Relaxed surfaces of AgNdO2 (R-3m)

Miller indices refer to the conventional cell with roughly a = 3.7 Å, c = 18.7 Å. A slab's termination, or an adsorbate's site, needn't be the most stable one. Unless it was free, the lattice is the bulk crystal's, which may come from another functional.

A (01-12) slab (5 Ag, 5 Nd and 10 O atoms), relaxed in r2SCAN:
20
Lattice="3.7123 0 0 0 6.5677 0 0 0 29.0106" pbc="T T F"
O 0 2.503 7.94
Nd 1.856 1.327 8.529
Ag 0 4.418 8.598
O 0 6.4 9.079
O 1.856 1.442 10.812
Nd 0 0.041 11.438
Ag 1.856 3.384 11.467
O 1.856 5.31 12.148
O 0 0.436 13.816
Ag 0 2.371 14.505
Nd 1.856 5.655 14.505
O 0 4.307 15.195
O 1.856 6 16.863
Ag 1.856 1.358 17.544
Nd 0 4.701 17.572
O 1.856 3.3 18.199
O 0 4.909 19.932
Ag 0 0.324 20.413
Nd 1.856 3.415 20.481
O 0 2.239 21.07
